Cubic Mo4CoGaSe8 from first principles

Mo4CoGaSe8 was modelled from Cr4CoGaS8 (F-43m; itself a constructed crystal) by replacing Cr by Mo, then replacing S by Se.

We optimised the atoms and lattice with plane-wave r2SCAN in VASP, keeping the symmetry. For comparison we relaxed it with PBEsol (VASP) and the machine-learned potential PET-OMat-S.

Computing times, on virtual CPUs of a shared Intel Xeon server
Method | k-points | One run
r2SCAN (VASP) | 6×6×6 | not given
r2SCAN (GPAW) | 6×6×6 | 7.5 min on 8 CPUs
PBEsol (VASP) | 6×6×6 | not given
HSE06 (VASP) | 3×3×3 | not given
PET-OMat-S | n/a | under 1 s on 1 CPU
PBEsol+DMFT (w2dynamics) | 6×6×6 | not given
One run is the wall time to compute the 14-atom cell from scratch, at fixed geometry with those k-points, plus any analysis of its bands, orbitals and charges, which differs between methods. DMFT's k-points and times are for primitive cells, which can have fewer atoms, and one run covers its bands and all the iterations of its loop.

r2SCAN tends to overstate a metal's moments. The density of states is a broadened average over interpolated bands, and can be 20% or more from the value at the Fermi level itself. The spins were started parallel, and another order may lie lower. A review of the runs doubts the band gap from r2SCAN (VASP), HSE06 (VASP) and PBEsol+DMFT (w2dynamics), as the cell's symmetry or starting geometry may have kept it from a lower structure.

Property | Method and value
Formation energy (eV/atom) | r2SCAN gives −0.529, PBEsol gives −0.458, PET-OMat-S gives −0.433
Spin moment per atom (μB) | r2SCAN gives 0.14, PBEsol gives 0.14
Volume per atom (Å³) | r2SCAN gives 20.29, PBEsol gives 19.67, PET-OMat-S gives 20.43
Bulk modulus (GPa) | PET-OMat-S gives 96
Density of states within 0.4 eV of E_F (states/eV per atom) | r2SCAN gives 0.32, PBEsol gives 0.52

It has no band gap in r2SCAN, and the states at the Fermi level are mainly Co d and Mo d. Dynamical mean-field theory (PBEsol+DMFT in w2dynamics; U = 7.3 eV and J = 0.88 eV on Co d; U = 3.2 eV and J = 0.53 eV on Mo d; a static U of 3 eV on Se p) describes the paramagnet at 600 K. Such results depend on U and J, and some true Mott insulators stay metals. The paramagnet is a bad metal, in which d electrons of Co scatter too strongly to form quasiparticles, so it has no mass enhancement. It has unscreened d moments of up to 1.5 μB.

At 0 K, PET-OMat-S finds no imaginary vibration at the zone centre.

data_Mo4CoGaSe8
_symmetry_space_group_name_H-M 'F-43m'
_symmetry_Int_Tables_number 216
_cell_length_a 10.435
_cell_length_b 10.435
_cell_length_c 10.435
_cell_angle_alpha 90
_cell_angle_beta 90
_cell_angle_gamma 90
loop_
_atom_site_label
_atom_site_fract_x
_atom_site_fract_y
_atom_site_fract_z
Se1 0.1139 0.1139 0.3861
Se2 0.1208 0.1208 0.8792
Mo1 0.1493 0.1493 0.6493
Co1 0 0 0
Ga1 0.25 0.25 0.25